Relaxed crystal structures

Y2Au2Tl (P4/mbm), relaxed in r2SCAN:
{"group": "P4/mbm", "cell": {"a": 7.99, "c": 3.713}, "sites": [["Y", "4g", 0.1696, 0.6696, 0], ["Au", "4h", 0.3736, 0.8736, 0.5], ["Tl", "2b", 0, 0, 0.5]]}

Li2Sn3 (P4/mbm), relaxed in r2SCAN:
{"group": "P4/mbm", "cell": {"a": 8.29, "c": 3.271}, "sites": [["Li", "4g", 0.1763, 0.6763, 0], ["Sn", "4h", 0.3758, 0.8758, 0.5], ["Sn", "2b", 0, 0, 0.5]]}

Li2In3 (P4/mbm), relaxed in r2SCAN:
{"group": "P4/mbm", "cell": {"a": 7.513, "c": 3.764}, "sites": [["In", "4g", 0.155, 0.655, 0], ["Li", "4h", 0.3563, 0.8563, 0.5], ["In", "2b", 0, 0, 0.5]]}

Li2Hg3 (P4/mbm), relaxed in r2SCAN:
{"group": "P4/mbm", "cell": {"a": 7.777, "c": 3.262}, "sites": [["Li", "4g", 0.162, 0.662, 0], ["Hg", "4h", 0.3645, 0.8645, 0.5], ["Hg", "2b", 0, 0, 0.5]]}

Li2Hg3 (P4/mbm), relaxed in PBEsol:
{"group": "P4/mbm", "cell": {"a": 7.688, "c": 3.198}, "sites": [["Li", "4g", 0.1621, 0.6621, 0], ["Hg", "4h", 0.3645, 0.8645, 0.5], ["Hg", "2b", 0, 0, 0.5]]}

Li2Cd3 (P4/mbm), relaxed in r2SCAN:
{"group": "P4/mbm", "cell": {"a": 7.649, "c": 3.29}, "sites": [["Li", "4g", 0.1622, 0.6622, 0], ["Cd", "4h", 0.3649, 0.8649, 0.5], ["Cd", "2b", 0, 0, 0.5]]}

Li2Ga3 (P4/mbm), relaxed in PBEsol:
{"group": "P4/mbm", "cell": {"a": 6.721, "c": 3.655}, "sites": [["Li", "4g", 0.1654, 0.6654, 0], ["Ga", "4h", 0.3657, 0.8657, 0.5], ["Ga", "2b", 0, 0, 0.5]]}

Li2Hg2In (P4/mbm), relaxed in r2SCAN:
{"group": "P4/mbm", "cell": {"a": 7.772, "c": 3.31}, "sites": [["Li", "4g", 0.1636, 0.6636, 0], ["Hg", "4h", 0.3655, 0.8655, 0.5], ["In", "2b", 0, 0, 0.5]]}

Li2Cd2Sn (P4/mbm), relaxed in PBEsol:
{"group": "P4/mbm", "cell": {"a": 7.808, "c": 3.228}, "sites": [["Li", "4g", 0.167, 0.667, 0], ["Cd", "4h", 0.3695, 0.8695, 0.5], ["Sn", "2b", 0, 0, 0.5]]}

Li2Cd2In (P4/mbm), relaxed in r2SCAN:
{"group": "P4/mbm", "cell": {"a": 7.704, "c": 3.358}, "sites": [["Li", "4g", 0.164, 0.664, 0], ["Cd", "4h", 0.367, 0.867, 0.5], ["In", "2b", 0, 0, 0.5]]}
